Relaxed structures: Pnma Ru2Si(001) on Cc Ga2Se3(010)

2 cells of Ru2Si(001) on 1 of Ga2Se3(010), with [110] along [001]; the film is strained by +3.0% and −2.9% in the plane and +0.4% along its normal. The learned potential PET-MAD placed the film on the substrate, for up to three pairs of terminations. DFT then relaxed up to 6 Å on each side of the interface, with the rest of the substrate held and the rest of the film rigid, and the same atoms of each slab alone.

The interface (16 Ga, 32 Ru, 24 Se and 16 Si atoms), relaxed in r2SCAN+rVV10:
88
Lattice="6.6577 0 0 -2.1419 6.3271 0 0 0 50.4" pbc="T T F"
Se 2.2 5.337 6.853
Se 0.116 2.292 7.005
Ga 6.29 0.073 7.46
Se 3.291 2.235 8.837
Ga 5.602 2.98 8.941
Ga 1.281 6.078 8.921
Se -1.085 5.409 9.126
Ga 2.27 3.164 10.864
Se 2.345 5.493 10.937
Se 0.042 2.112 10.954
Se 3.365 2.11 12.798
Se -0.95 5.497 12.818
Ga 5.58 3.166 12.862
Se 2.21 5.426 14.68
Ga 2.296 2.971 14.827
Ga 4.553 6.135 14.755
Se -0.048 2.263 14.902
Ga 3.322 0.002 16.72
Se 3.45 2.333 16.764
Se -1.035 5.274 16.784
Se 2.294 5.274 18.63
Ga 6.651 0.002 18.695
Se 0.121 2.333 18.651
Se 3.281 2.263 20.512
Ga 5.624 2.971 20.588
Se -1.119 5.426 20.735
Ga 1.225 6.135 20.66
Se 0.036 2.11 22.617
Ga 2.251 3.166 22.552
Se 2.379 5.497 22.597
Se -0.956 5.495 24.419
Se 3.372 2.108 24.465
Ga -1.066 3.172 24.529
Se 2.207 5.452 26.272
Ga 4.587 6.104 26.39
Ga 2.285 3.015 26.461
Se -0.04 2.248 26.568
Se 3.476 2.194 28.396
Se -1.005 5.325 28.422
Ga 1.609 5.793 28.56
Ru 2.192 0.691 29.966
Ru 4.654 3.697 29.969
Si 0.278 2.061 30.407
Si 2.784 5.041 30.538
Ru 4.767 1.204 31.136
Ru 0.39 4.391 31.135
Ru 2.537 2.807 31.668
Ru -1.843 6.001 31.663
Si 2.481 0.475 32.355
Si 4.684 3.679 32.38
Ru 0.018 2.247 32.811
Ru 2.292 5.398 32.84
Ru 4.12 1.691 33.645
Ru -0.287 4.856 33.644
Si 6.172 0.224 33.99
Si 1.757 3.382 33.995
Ru 1.629 1.091 34.79
Ru 3.885 4.252 34.797
Ru -0.582 2.675 35.37
Ru 1.676 5.838 35.37
Si 3.934 1.839 36.151
Si -0.466 5.003 36.151
Ru 6.326 0.101 36.47
Ru 1.926 3.265 36.47
Ru 2.255 0.658 37.393
Ru 4.513 3.822 37.393
Si 0.245 2.083 37.709
Si 2.503 5.246 37.709
Ru 4.76 1.248 38.491
Ru 0.361 4.412 38.491
Ru 2.566 2.824 39.054
Ru -1.834 5.987 39.054
Si 2.44 0.52 39.86
Si 4.698 3.684 39.86
Ru 0.045 2.247 40.201
Ru 2.303 5.41 40.201
Ru 4.127 1.703 41.075
Ru -0.273 4.866 41.075
Si 6.182 0.228 41.304
Si 1.782 3.391 41.304
Ru 1.646 1.094 42.231
Ru 3.904 4.258 42.231
Ru -0.598 2.705 42.767
Ru 1.66 5.869 42.767
Si 3.594 2.091 43.42
Si -0.805 5.255 43.42
Ru 5.979 0.375 43.599
Ru 1.579 3.539 43.599

The slab of Cc Ga2Se3(010) alone (16 Ga and 24 Se atoms), relaxed in r2SCAN+rVV10:
40
Lattice="6.6577 0 0 -2.1419 6.3271 0 0 0 35.84" pbc="T T F"
Se 2.2 5.337 7.067
Se 0.116 2.292 7.219
Ga 6.29 0.073 7.674
Se 3.291 2.235 9.052
Ga 1.281 6.078 9.135
Ga 5.602 2.98 9.155
Se -1.085 5.409 9.34
Ga 2.27 3.164 11.078
Se 0.042 2.112 11.168
Se 2.345 5.493 11.151
Se 3.365 2.11 13.012
Se -0.95 5.497 13.032
Ga 5.58 3.166 13.076
Se 2.21 5.426 14.894
Ga 2.296 2.971 15.041
Ga 4.553 6.135 14.969
Se -0.048 2.263 15.116
Ga 3.322 0.002 16.934
Se 3.45 2.333 16.978
Se -1.035 5.274 16.998
Se 2.294 5.274 18.845
Ga 6.651 0.002 18.909
Se 0.121 2.333 18.865
Se 3.281 2.263 20.727
Ga 5.624 2.971 20.802
Se -1.119 5.426 20.949
Ga 1.225 6.135 20.874
Se 0.036 2.11 22.831
Ga 2.251 3.166 22.767
Se 2.379 5.497 22.811
Se 3.365 2.107 24.679
Se -0.994 5.489 24.687
Ga -1.064 3.159 24.762
Se 2.233 5.401 26.496
Ga 2.263 2.971 26.692
Ga 4.598 6.072 26.702
Se -0.05 2.23 26.79
Ga 2.947 0.063 28.155
Se 3.434 2.279 28.628
Se -1.142 5.332 28.773

The strained slab of Pnma Ru2Si(001) alone (32 Ru and 16 Si atoms), relaxed in r2SCAN+rVV10:
48
Lattice="6.6577 0 0 -2.1419 6.3271 0 0 0 26.88" pbc="T T F"
Ru 2.649 0.347 6.738
Ru 4.907 3.51 6.737
Si 0.621 1.803 6.95
Si 2.879 4.967 6.95
Ru 4.878 1.137 7.61
Ru 0.478 4.3 7.61
Ru 2.6 2.776 8.12
Ru -1.8 5.939 8.12
Si 2.435 0.5 9.053
Si 4.693 3.663 9.052
Ru 0.097 2.182 9.289
Ru 2.354 5.346 9.289
Ru 4.192 1.63 10.135
Ru -0.208 4.794 10.135
Si 6.201 0.188 10.496
Si 1.801 3.352 10.496
Ru 1.658 1.061 11.32
Ru 3.916 4.224 11.32
Ru -0.534 2.633 11.879
Ru 1.724 5.797 11.879
Si 3.981 1.798 12.66
Si -0.418 4.962 12.66
Ru 6.373 0.06 12.979
Ru 1.973 3.223 12.979
Ru 2.303 0.617 13.902
Ru 4.561 3.781 13.902
Si 0.293 2.041 14.218
Si 2.551 5.205 14.218
Ru 4.808 1.207 15.001
Ru 0.408 4.371 15.001
Ru 2.613 2.783 15.563
Ru -1.786 5.946 15.563
Si 2.487 0.479 16.369
Si 4.745 3.643 16.369
Ru 0.093 2.205 16.71
Ru 2.351 5.369 16.71
Ru 4.175 1.661 17.585
Ru -0.225 4.825 17.585
Si 6.23 0.187 17.813
Si 1.83 3.35 17.813
Ru 1.694 1.053 18.74
Ru 3.952 4.217 18.74
Ru -0.55 2.664 19.276
Ru 1.708 5.828 19.276
Si 3.642 2.05 19.93
Si -0.758 5.214 19.93
Ru 6.026 0.334 20.109
Ru 1.626 3.498 20.109
